Relaxed point defects in GaInSe2 (P63mc)

Each is one defect in a periodic cell, named by the atoms that it adds and removes. Nearby atoms may have rearranged, and its site needn't be the most stable one. Unless it was free, the lattice is the bulk crystal's, which may come from another functional.

Ga in place of one Se atom (Ga15In14Se27, charge +1), relaxed in r2SCAN+rVV10:
56
Lattice="7.7519 6.7133 0 -1.938 10.07 0 0 0 16.5829" pbc="T T T"
Se 3.978 4.459 1.671
Se 2.022 7.798 1.684
Se 3.942 11.17 1.674
Se 5.896 14.498 1.67
Se 0.091 4.394 1.798
Se 5.932 7.828 1.805
Se 0.071 11.171 1.835
Ga 5.906 5.517 2.832
Ga 2.063 5.581 2.829
Ga 0.064 8.854 2.839
Ga 3.906 8.965 2.832
Ga 2.06 12.331 2.847
Ga 5.847 12.283 2.823
Ga 0.077 2.203 3.043
In 2.029 5.569 5.449
In 5.883 12.283 5.447
In 5.888 5.549 5.452
In 0.073 8.904 5.455
In 3.941 8.933 5.453
In 2.028 12.288 5.466
In 0.078 2.211 5.633
Se 3.953 4.449 6.814
Se 0.083 4.509 6.827
Se 2.021 7.802 6.798
Se 5.843 7.773 6.825
Se 0.129 11.126 6.83
Se 3.966 11.16 6.81
Se 5.892 14.514 6.806
Se -0.089 2.279 9.786
Se 1.861 5.64 9.958
Se 5.754 5.598 9.951
Se -0.101 8.962 9.965
Se 3.754 8.991 9.983
Se 5.689 12.325 9.973
Se 1.861 12.383 9.993
Ga -0.084 4.47 10.996
Ga 5.776 7.875 10.96
Ga -0.125 11.25 10.951
Ga 3.81 4.556 11.094
Ga 1.84 7.854 11.088
Ga 3.773 11.215 11.115
Ga 5.741 14.546 11.092
In -0.126 4.144 13.604
In 6.011 8.027 13.572
In -0.297 11.386 13.576
In 3.832 4.638 13.719
In 1.816 7.832 13.717
In 3.715 11.184 13.743
In 5.789 14.491 13.718
Se 1.702 5.504 15.012
Se 5.858 5.767 15.009
Se 3.91 8.869 14.988
Se -0.111 9.131 15.016
Se 5.786 12.187 15.032
Se 1.723 12.408 15.002
Ga 0.114 2.143 16.431

Ga in place of one Se atom (Ga15In14Se27, charge +3), relaxed in r2SCAN+rVV10:
56
Lattice="7.7519 6.7133 0 -1.938 10.07 0 0 0 16.5829" pbc="T T T"
Se 3.943 4.503 1.599
Se 1.973 7.829 1.601
Se 3.866 11.189 1.589
Se 5.855 14.507 1.595
Se 0.04 4.358 1.705
Se 5.952 7.895 1.721
Se -0.064 11.241 1.725
Ga 2.022 5.607 2.741
Ga 5.888 5.551 2.75
Ga 0.008 8.883 2.744
Ga 3.852 8.997 2.747
Ga 5.777 12.282 2.734
Ga 1.982 12.372 2.743
Ga 0.023 2.249 3.064
In 1.956 5.588 5.367
In 5.845 5.603 5.376
In 0.025 8.962 5.369
In 3.911 8.955 5.38
In 1.955 12.304 5.375
In 5.85 12.299 5.364
In 0.034 2.244 5.657
Se 3.904 4.475 6.7
Se 1.968 7.831 6.696
Se 3.913 11.198 6.712
Se 5.849 14.543 6.7
Se 0.032 4.56 6.802
Se 5.782 7.794 6.798
Se 0.101 11.145 6.803
Se -0.024 2.235 9.869
Se 1.913 5.61 10.033
Se 5.803 5.574 10.031
Se 5.739 12.299 10.037
Se -0.027 8.937 10.059
Se 3.819 8.948 10.062
Se 1.911 12.319 10.059
Ga -0.033 4.432 10.967
Ga 5.839 7.846 10.976
Ga -0.069 11.213 11.017
Ga 3.856 4.492 11.157
Ga 1.908 7.82 11.192
Ga 3.836 11.175 11.191
Ga 5.8 14.525 11.164
In -0.057 4.496 13.621
In 5.804 7.821 13.637
In -0.041 11.22 13.691
In 3.853 4.529 13.775
In 1.897 7.818 13.819
In 3.805 11.157 13.811
In 5.814 14.508 13.784
Se 1.812 5.508 15.127
Se 5.845 5.665 15.112
Se 3.94 8.877 15.129
Se -0.052 9.035 15.136
Se 5.822 12.21 15.13
Se 1.832 12.352 15.127
Ga 0.06 2.192 16.421

Ga in place of one Se atom (Ga15In14Se27, charge -1), relaxed in r2SCAN+rVV10:
56
Lattice="7.7519 6.7133 0 -1.938 10.07 0 0 0 16.5829" pbc="T T T"
Se 0.038 4.46 1.733
Se 5.866 7.823 1.726
Se 0.038 11.178 1.729
Se 3.918 11.181 1.749
Se 5.854 14.536 1.746
Se 3.919 4.466 1.751
Se 1.983 7.825 1.755
Ga 0.034 2.227 2.847
Ga 1.961 5.581 2.857
Ga 5.848 5.595 2.857
Ga 0.028 8.949 2.855
Ga 3.923 8.941 2.856
Ga 1.962 12.296 2.857
Ga 5.85 12.295 2.859
In 0.038 2.23 5.465
In 1.969 5.58 5.475
In 5.854 5.591 5.477
In 0.038 8.948 5.472
In 3.921 8.94 5.476
In 1.972 12.295 5.476
In 5.854 12.294 5.479
Se 0.042 4.456 6.847
Se 3.916 4.467 6.819
Se 1.981 7.822 6.816
Se 5.866 7.83 6.847
Se 0.034 11.185 6.841
Se 3.918 11.178 6.827
Se 5.859 14.538 6.822
Se 5.685 5.556 9.997
Se 1.981 5.687 9.998
Se -0.052 8.863 10.003
Se 3.72 9.017 9.974
Se 1.965 12.295 9.982
Se 5.73 12.43 10.006
Ga -0.062 2.272 10.324
Ga -0.016 4.584 10.949
Ga 5.681 7.836 10.944
Ga -0.006 11.157 10.932
Ga 3.813 4.437 11.13
Ga 3.874 11.212 11.113
Ga 5.721 14.611 11.135
Ga 1.9 7.855 11.157
In -0.048 4.597 13.597
In 5.663 7.821 13.592
In -0.002 11.175 13.581
In 3.829 11.206 13.732
In 3.81 4.479 13.752
In 1.89 7.848 13.773
In 5.739 14.589 13.751
Se -0.073 2.267 14.857
Se 1.873 5.599 15.114
Se 5.73 5.64 15.098
Se -0.067 8.993 15.088
Se 3.826 8.984 15.114
Se 1.868 12.3 15.084
Se 5.762 12.334 15.084

Ga in place of one Se atom (Ga15In14Se27, charge -3), loosely relaxed in r2SCAN+rVV10:
56
Lattice="7.7519 6.7133 0 -1.938 10.07 0 0 0 16.5829" pbc="T T T"
Se 4.047 4.478 1.696
Se 2.173 7.82 1.734
Se 4.089 11.23 1.656
Se 6.065 14.552 1.673
Se 0.189 4.426 1.805
Se 6.028 7.839 1.758
Se 0.176 11.208 1.828
Ga 2.142 5.593 2.839
Ga 0.219 8.919 2.834
Ga 2.174 12.34 2.81
Ga 5.988 12.343 2.803
Ga 6.029 5.555 2.915
Ga 4.085 9.012 2.934
Ga 0.121 2.201 2.977
In 2.212 5.618 5.446
In 0.247 8.968 5.448
In 2.297 12.33 5.416
In 5.989 12.413 5.416
In 5.895 6.056 5.542
In 0.16 2.254 5.642
In 4.404 8.655 5.574
Se 4.174 11.094 6.736
Se 5.933 14.683 6.706
Se 4.149 4.494 6.794
Se 0.227 4.633 6.767
Se 2.188 7.851 6.798
Se 0.34 11.236 6.752
Se 6.447 8.12 7.644
Ga -0.327 2.15 9.848
Se 1.815 5.645 10.02
Se -0.22 8.797 10.008
Se 1.766 12.259 10.005
Se 5.524 12.394 10.016
Se 5.523 5.534 10.074
Se 3.556 8.966 10.061
Ga -0.219 4.377 10.794
Ga -0.321 11.154 10.856
Ga 3.648 4.398 11.143
Ga 5.589 7.848 11.076
Ga 3.671 11.184 11.13
Ga 5.559 14.563 11.144
Ga 1.714 7.809 11.188
In -0.222 4.451 13.47
In -0.22 11.139 13.519
In 5.487 7.759 13.692
In 3.649 11.16 13.745
In 3.643 4.435 13.759
In 1.711 7.81 13.796
In 5.58 14.532 13.759
Se -0.234 2.22 14.907
Se 5.645 12.247 15.032
Se 1.651 5.522 15.06
Se 5.569 5.547 15.146
Se -0.245 8.981 15.086
Se 1.661 12.239 15.063
Se 3.633 8.953 15.161

Ga in place of one Se atom (Ga15In14Se27, charge +2, atomic moments summing to 0.6 μB), relaxed in r2SCAN+rVV10:
56
Lattice="7.7519 6.7133 0 -1.938 10.07 0 0 0 16.5829" pbc="T T T"
Se 3.984 4.47 1.643
Se 2.017 7.797 1.643
Se 3.929 11.163 1.644
Se 5.901 14.493 1.639
Se 0.09 4.37 1.768
Se 5.961 7.849 1.779
Se 0.031 11.187 1.805
Ga 5.921 5.52 2.8
Ga 2.068 5.583 2.797
Ga 0.062 8.847 2.807
Ga 3.893 8.964 2.799
Ga 2.05 12.341 2.805
Ga 5.834 12.275 2.79
Ga 0.071 2.216 3.067
In 2.019 5.562 5.419
In 5.888 5.559 5.424
In 0.065 8.915 5.428
In 3.948 8.937 5.426
In 2.016 12.286 5.431
In 5.885 12.274 5.416
In 0.075 2.216 5.656
Se 3.952 4.448 6.775
Se 0.078 4.522 6.825
Se 2.019 7.803 6.757
Se 5.832 7.768 6.821
Se 0.137 11.125 6.825
Se 3.959 11.168 6.778
Se 5.887 14.509 6.77
Se -0.082 2.268 9.814
Se 1.863 5.634 9.995
Se 5.759 5.599 9.982
Se -0.088 8.964 10.001
Se 3.758 8.987 10.008
Se 5.688 12.326 9.998
Se 1.865 12.37 10.012
Ga 5.775 7.875 10.944
Ga -0.087 4.461 10.962
Ga -0.116 11.247 10.96
Ga 3.815 4.539 11.122
Ga 1.849 7.851 11.13
Ga 3.776 11.211 11.147
Ga 5.749 14.55 11.127
In -0.128 4.249 13.608
In 5.933 7.984 13.589
In -0.228 11.343 13.619
In 3.823 4.614 13.742
In 5.784 14.511 13.747
In 1.83 7.839 13.753
In 3.722 11.183 13.772
Se 1.713 5.514 15.036
Se 5.836 5.755 15.034
Se 3.908 8.878 15.036
Se 1.742 12.403 15.048
Se -0.101 9.11 15.058
Se 5.783 12.204 15.056
Ga 0.128 2.138 16.45

In in place of one Se atom (Ga14In15Se27, charge +1), relaxed in r2SCAN+rVV10:
56
Lattice="7.7519 6.7133 0 -1.938 10.07 0 0 0 16.5829" pbc="T T T"
Se 3.971 4.448 1.702
Se 2.006 7.793 1.707
Se 3.943 11.163 1.706
Se 5.889 14.499 1.7
Se 0.088 4.401 1.82
Se 5.896 7.814 1.884
Se 0.089 11.152 1.927
Ga 5.85 12.28 2.85
Ga 5.893 5.498 2.873
Ga 2.054 5.576 2.854
Ga 0.058 8.829 2.888
Ga 3.87 8.964 2.873
Ga 2.078 12.329 2.895
Ga 0.067 2.218 3.071
In 5.875 5.538 5.487
In 2.026 5.571 5.471
In 0.059 8.888 5.495
In 3.917 8.945 5.487
In 2.034 12.297 5.506
In 5.872 12.286 5.47
In 0.072 2.219 5.652
Se 0.076 4.514 6.846
Se 2.011 7.798 6.835
Se 5.835 7.778 6.833
Se 0.123 11.126 6.842
Se 5.875 14.509 6.845
Se 3.937 4.453 6.855
Se 3.965 11.164 6.851
Se -0.087 2.3 9.762
Se 5.757 5.594 9.918
Se 1.879 5.653 9.93
Se -0.096 8.957 9.937
Se 5.691 12.34 9.948
Se 3.748 9.004 9.954
Se 1.874 12.394 9.96
Ga 5.77 7.873 10.906
Ga -0.118 11.255 10.865
Ga -0.073 4.504 10.977
Ga 3.814 4.564 11.075
Ga 1.848 7.858 11.071
Ga 3.783 11.225 11.09
Ga 5.738 14.557 11.076
In 5.986 8.066 13.498
In -0.18 11.355 13.48
In -0.142 4.131 13.568
In 3.838 4.659 13.703
In 1.827 7.816 13.698
In 3.735 11.195 13.719
In 5.788 14.509 13.7
Se 1.695 5.494 14.989
Se 5.869 5.814 14.977
Se 3.908 8.878 14.964
Se -0.095 9.145 14.986
Se 5.792 12.207 15.013
Se 1.745 12.423 14.985
In 0.121 1.956 16.318

In in place of one Se atom (Ga14In15Se27, charge +3), relaxed in r2SCAN+rVV10:
56
Lattice="7.7519 6.7133 0 -1.938 10.07 0 0 0 16.5829" pbc="T T T"
Se 3.928 4.505 1.618
Se 1.957 7.835 1.611
Se 3.856 11.191 1.604
Se 5.84 14.518 1.608
Se 0.022 4.377 1.742
Se 5.924 7.898 1.748
Se -0.072 11.239 1.739
Ga 2.013 5.621 2.762
Ga 5.873 5.555 2.77
Ga -0.004 8.884 2.761
Ga 3.83 9 2.77
Ga 5.753 12.299 2.756
Ga 1.97 12.37 2.758
Ga 0.011 2.245 3.069
In 1.948 5.593 5.386
In 5.833 5.602 5.393
In 0.016 8.957 5.386
In 3.896 8.96 5.399
In 1.95 12.304 5.386
In 5.83 12.3 5.384
In 0.02 2.242 5.659
Se 3.892 4.474 6.713
Se 1.959 7.832 6.717
Se 3.898 11.198 6.735
Se 5.838 14.543 6.715
Se 0.019 4.558 6.807
Se 5.769 7.794 6.809
Se 0.09 11.148 6.807
Se -0.012 2.228 9.858
Se 1.929 5.603 10.018
Se 5.815 5.572 10.02
Se -0.013 8.929 10.042
Se 1.936 12.322 10.045
Se 5.756 12.294 10.032
Se 3.83 8.953 10.055
Ga -0.015 4.425 10.959
Ga 5.846 7.844 10.966
Ga -0.045 11.209 10.991
Ga 3.87 4.493 11.15
Ga 1.922 7.811 11.175
Ga 3.85 11.179 11.19
Ga 5.813 14.523 11.152
In -0.039 4.5 13.605
In 5.804 7.811 13.615
In 0.024 11.189 13.644
In 3.866 4.533 13.77
In 1.9 7.804 13.803
In 3.821 11.152 13.812
In 5.827 14.512 13.772
Se 1.824 5.504 15.134
Se 5.86 5.661 15.114
Se 3.943 8.862 15.121
Se -0.037 9.028 15.135
Se 5.839 12.216 15.124
Se 1.847 12.354 15.125
In 0.023 2.23 16.252

In in place of one Se atom (Ga14In15Se27, charge -1), relaxed in r2SCAN+rVV10:
56
Lattice="7.7519 6.7133 0 -1.938 10.07 0 0 0 16.5829" pbc="T T T"
Se 3.974 4.434 1.738
Se 2.023 7.772 1.721
Se 3.96 11.143 1.727
Se 5.891 14.492 1.725
Se 0.102 4.424 1.804
Se 5.902 7.76 1.824
Se 0.085 11.129 1.785
Ga 0.086 2.18 2.929
Ga 5.892 5.496 2.906
Ga 2.053 5.564 2.883
Ga 0.073 8.864 2.857
Ga 3.92 8.919 2.859
Ga 2.034 12.275 2.859
Ga 5.869 12.274 2.862
In 0.086 2.18 5.531
In 2.05 5.543 5.496
In 5.89 5.501 5.519
In 0.08 8.885 5.474
In 3.945 8.911 5.471
In 2.033 12.266 5.479
In 5.888 12.271 5.48
Se 0.086 4.44 6.821
Se 2.028 7.785 6.832
Se 5.877 7.772 6.82
Se 0.109 11.123 6.826
Se 3.97 11.138 6.834
Se 3.954 4.403 6.881
Se 5.919 14.491 6.863
Se -0.007 2.218 9.868
Se 1.914 5.601 9.907
Se 5.776 5.611 9.924
Se 3.761 8.995 9.931
Se 5.724 12.335 9.947
Se -0.072 8.961 9.952
Se 1.897 12.376 9.971
Ga -0.038 4.457 10.971
Ga 1.859 7.817 11.033
Ga 5.779 7.876 10.977
Ga 3.859 4.531 11.078
Ga 3.805 11.214 11.08
Ga 5.77 14.568 11.077
Ga 0.002 11.205 11.194
In -0.302 4.109 13.536
In 5.827 8.322 13.546
In 1.736 7.727 13.643
In 3.865 4.659 13.713
In 3.727 11.205 13.704
In 5.743 14.643 13.698
In -0.228 11.493 13.862
Se 1.648 5.389 14.936
Se 5.846 6.005 14.935
Se 3.658 8.893 14.972
Se -0.042 9.038 15.002
Se 5.732 12.349 14.959
Se 1.985 12.506 15.078
In -0.155 2.241 15.995

In in place of one Se atom (Ga14In15Se27, charge -3), loosely relaxed in r2SCAN+rVV10:
56
Lattice="7.7519 6.7133 0 -1.938 10.07 0 0 0 16.5829" pbc="T T T"
Se -0.008 4.441 1.707
Se 3.88 4.459 1.66
Se 2.025 7.807 1.714
Se 5.854 7.827 1.719
Se 0.02 11.197 1.708
Se 3.88 11.158 1.684
Se 5.865 14.539 1.669
Ga 0.012 2.214 2.827
Ga 5.833 5.547 2.792
Ga 1.941 5.557 2.798
Ga 0.045 8.929 2.795
Ga 1.958 12.311 2.801
Ga 5.796 12.302 2.793
Ga 3.907 8.949 2.858
In 1.93 5.604 5.427
In 5.793 5.684 5.415
In 0.075 9.012 5.424
In 1.982 12.277 5.42
In 5.849 12.347 5.415
In 0.029 2.253 5.452
In 3.954 8.892 5.49
Se 5.837 14.599 6.729
Se 0.013 4.491 6.831
Se 3.9 4.475 6.754
Se 1.962 7.827 6.817
Se 3.931 11.194 6.782
Se 5.935 7.871 6.948
Se 0.025 11.229 6.853
In -0.048 2.24 9.375
Se 5.721 5.546 10.092
Se 2.028 5.699 10.102
Se -0.039 8.824 10.096
Se 3.717 9.022 10.09
Se 1.948 12.277 10.093
Se 5.745 12.407 10.098
Ga 0.026 4.367 10.923
Ga 5.86 7.94 10.972
Ga -0.174 11.218 10.967
Ga 3.854 4.429 11.186
Ga 3.875 11.219 11.179
Ga 5.742 14.582 11.195
Ga 1.909 7.859 11.251
In -0.03 4.516 13.588
In 5.713 7.813 13.635
In -0.007 11.151 13.626
In 3.838 4.481 13.809
In 3.827 11.194 13.799
In 5.767 14.557 13.82
In 1.898 7.85 13.86
Se -0.049 2.245 14.965
Se 1.865 12.299 15.145
Se 5.798 12.286 15.127
Se 1.866 5.569 15.152
Se 5.759 5.62 15.173
Se -0.065 8.979 15.187
Se 3.85 8.971 15.184

In in place of one Se atom (Ga14In15Se27, charge +2, atomic moments summing to 0.6 μB), relaxed in r2SCAN+rVV10:
56
Lattice="7.7519 6.7133 0 -1.938 10.07 0 0 0 16.5829" pbc="T T T"
Se 3.98 4.457 1.665
Se 2.004 7.792 1.668
Se 3.929 11.16 1.661
Se 5.889 14.493 1.661
Se 0.086 4.379 1.783
Se 5.936 7.837 1.839
Se 0.041 11.174 1.869
Ga 5.907 5.506 2.836
Ga 2.06 5.575 2.817
Ga 0.052 8.828 2.842
Ga 3.868 8.967 2.831
Ga 2.065 12.337 2.841
Ga 5.837 12.269 2.807
Ga 0.063 2.234 3.084
In 2.014 5.568 5.437
In 5.88 12.276 5.432
In 5.878 5.553 5.452
In 0.063 8.901 5.456
In 3.932 8.939 5.451
In 2.02 12.287 5.461
In 0.069 2.221 5.668
Se 3.937 4.449 6.799
Se 0.076 4.524 6.84
Se 2.016 7.799 6.79
Se 5.827 7.773 6.829
Se 0.128 11.122 6.831
Se 3.963 11.167 6.803
Se 5.878 14.507 6.793
Se -0.079 2.283 9.793
Se 1.875 5.643 9.973
Se 5.759 5.601 9.954
Se -0.082 8.964 9.973
Se 3.76 8.997 9.99
Se 5.691 12.336 9.99
Se 1.882 12.379 9.988
Ga 5.778 7.876 10.913
Ga -0.106 11.254 10.904
Ga -0.076 4.477 10.951
Ga 3.82 4.546 11.104
Ga 1.855 7.856 11.112
Ga 3.784 11.216 11.137
Ga 5.75 14.565 11.105
In 5.9 8.005 13.543
In -0.122 11.309 13.545
In -0.14 4.27 13.587
In 3.824 4.629 13.726
In 1.835 7.826 13.737
In 5.778 14.527 13.725
In 3.738 11.196 13.763
Se 1.712 5.51 15.035
Se 5.84 5.779 15.02
Se 3.897 8.888 15.026
Se -0.094 9.111 15.043
Se 1.759 12.419 15.045
Se 5.785 12.229 15.054
In 0.125 1.992 16.306

In in place of one Ga atom (Ga13In15Se28, charge -2), relaxed in r2SCAN+rVV10:
56
Lattice="7.7519 6.7133 0 -1.938 10.07 0 0 0 16.5829" pbc="T T T"
Se 5.59 7.57 1.515
Se 0.354 10.91 1.556
Se 0.061 4.278 1.768
Se 3.839 4.257 1.798
Se 2.015 7.624 1.782
Se 4.025 11.078 1.846
Se 5.863 14.431 1.796
Ga 5.777 5.471 2.793
Ga 0.083 8.813 2.831
Ga 3.932 8.776 2.844
Ga 1.902 5.391 2.911
Ga 1.999 12.111 2.887
Ga 5.992 12.154 2.906
In 0.057 1.591 2.996
In 5.92 5.741 5.388
In -0.042 9.107 5.426
In 1.89 5.607 5.532
In 3.975 8.944 5.461
In 1.93 12.327 5.499
In 5.961 12.338 5.528
In 0.094 2.555 5.66
Se 3.958 4.56 6.758
Se 1.957 7.937 6.761
Se 3.945 11.221 6.776
Se 5.831 14.624 6.811
Se 5.888 7.884 6.894
Se 0.059 11.235 6.96
Se 0.046 4.752 7.206
Se -0.058 2.297 9.986
Se 1.9 5.669 9.978
Se 5.775 5.667 9.972
Se -0.053 9.011 9.97
Se 3.811 9.02 9.968
Se 1.872 12.375 9.961
Se 5.74 12.373 9.977
Ga -0.044 4.559 11.063
Ga 3.846 4.554 11.073
Ga 1.898 7.914 11.082
Ga 5.757 7.914 11.083
Ga -0.038 11.257 11.081
Ga 3.804 11.273 11.08
Ga 5.77 14.622 11.078
In -0.052 4.526 13.682
In 3.818 4.517 13.686
In 1.886 7.879 13.695
In 5.747 7.879 13.701
In -0.045 11.233 13.699
In 3.805 11.241 13.694
In 5.757 14.58 13.685
Se -0.061 2.285 15.048
Se 5.754 5.631 15.043
Se -0.066 8.987 15.05
Se 1.879 5.641 15.053
Se 3.808 9.009 15.058
Se 5.752 12.346 15.05
Se 1.878 12.365 15.067

One interstitial Ga atom (Ga33In32Se64, charge +2, atomic moments summing to 0.7 μB), relaxed in r2SCAN+rVV10:
129
Lattice="15.5037 0 0 7.7519 13.4266 0 0 0 16.5829" pbc="T T T"
Ga 0.003 0.007 0.022
Se 5.83 1.109 1.747
Se 9.702 1.111 1.746
Se 7.774 4.463 1.748
Se 11.642 4.47 1.747
Se 5.837 7.815 1.745
Se 9.707 7.824 1.743
Se 13.587 7.823 1.747
Se 17.467 7.818 1.75
Se 11.642 11.18 1.747
Se 15.522 11.177 1.746
Se 1.939 1.098 1.848
Se 3.902 4.464 1.75
Se 15.522 4.459 1.756
Se 19.402 11.179 1.753
Se 13.587 1.102 1.861
Se 7.767 11.185 1.851
Ga 7.768 2.227 2.859
Ga 3.954 2.261 2.882
Ga 11.572 2.269 2.885
Ga 15.52 2.284 2.949
Ga 5.843 5.582 2.86
Ga 9.707 5.59 2.858
Ga 13.583 5.59 2.864
Ga 17.469 5.584 2.865
Ga 7.77 8.868 2.891
Ga 11.652 8.936 2.861
Ga 15.53 8.939 2.86
Ga 19.405 8.934 2.863
Ga 9.757 12.262 2.944
Ga 13.592 12.295 2.861
Ga 17.456 12.297 2.862
Ga 21.287 12.263 2.949
In 3.907 2.231 5.503
In 7.767 2.228 5.476
In 11.63 2.236 5.506
In 5.836 5.583 5.479
In 9.705 5.587 5.477
In 13.582 5.589 5.48
In 17.463 5.59 5.481
In 7.772 8.918 5.51
In 11.643 8.937 5.478
In 15.523 8.942 5.476
In 19.4 8.936 5.48
In 9.727 12.283 5.546
In 13.588 12.299 5.477
In 17.456 12.298 5.479
In 15.521 2.254 5.552
In 21.314 12.282 5.551
Se 5.838 1.104 6.84
Se 9.696 1.104 6.838
Se 3.895 4.469 6.836
Se 7.77 4.463 6.831
Se 11.642 4.473 6.836
Se 5.823 7.812 6.845
Se 9.716 7.814 6.847
Se 13.583 7.825 6.827
Se 17.458 7.824 6.83
Se 15.52 11.177 6.828
Se 1.964 1.113 6.853
Se 13.567 1.115 6.852
Se 15.521 4.501 6.86
Se 7.768 11.161 6.855
Se 11.673 11.161 6.856
Se 19.365 11.16 6.86
Se 7.737 2.245 10.003
Se 3.881 2.259 9.974
Se 11.591 2.26 9.975
Se 15.487 2.256 9.977
Se 5.8 5.601 10.003
Se 9.676 5.601 10.004
Se 13.543 5.609 9.986
Se 17.433 5.608 9.991
Se 7.739 8.936 9.975
Se 11.617 8.952 9.995
Se 15.491 8.959 10.008
Se 19.365 8.956 9.998
Se 9.686 12.311 9.976
Se 13.559 12.319 9.995
Se 17.42 12.321 9.991
Se 21.296 12.314 9.978
Ga 1.937 1.137 11.036
Ga 13.529 1.14 11.042
Ga 7.737 11.179 11.037
Ga 5.799 1.128 11.108
Ga 9.67 1.128 11.109
Ga 3.86 4.486 11.108
Ga 7.736 4.482 11.112
Ga 11.612 4.487 11.109
Ga 15.482 4.497 11.069
Ga 5.798 7.836 11.107
Ga 9.677 7.837 11.108
Ga 13.554 7.837 11.112
Ga 17.425 7.84 11.112
Ga 11.622 11.192 11.069
Ga 15.491 11.196 11.113
Ga 19.354 11.198 11.073
In 1.98 1.166 13.635
In 13.5 1.162 13.641
In 7.737 11.133 13.637
In 5.808 1.127 13.728
In 9.674 1.129 13.729
In 3.866 4.485 13.728
In 7.741 4.481 13.728
In 11.615 4.485 13.73
In 15.489 4.582 13.682
In 5.802 7.833 13.726
In 9.681 7.833 13.727
In 13.556 7.832 13.736
In 17.432 7.835 13.735
In 11.701 11.146 13.685
In 15.497 11.198 13.735
In 19.291 11.156 13.687
Se 15.495 2.247 14.979
Se 9.676 12.322 14.97
Se 21.318 12.324 14.987
Se 3.861 2.241 15.081
Se 7.742 2.245 15.087
Se 11.623 2.241 15.085
Se 5.803 5.601 15.084
Se 9.681 5.601 15.085
Se 13.558 5.593 15.097
Se 17.427 5.594 15.09
Se 7.743 8.964 15.079
Se 11.616 8.962 15.089
Se 15.495 8.959 15.085
Se 19.375 8.966 15.084
Se 13.552 12.315 15.087
Se 17.441 12.318 15.091
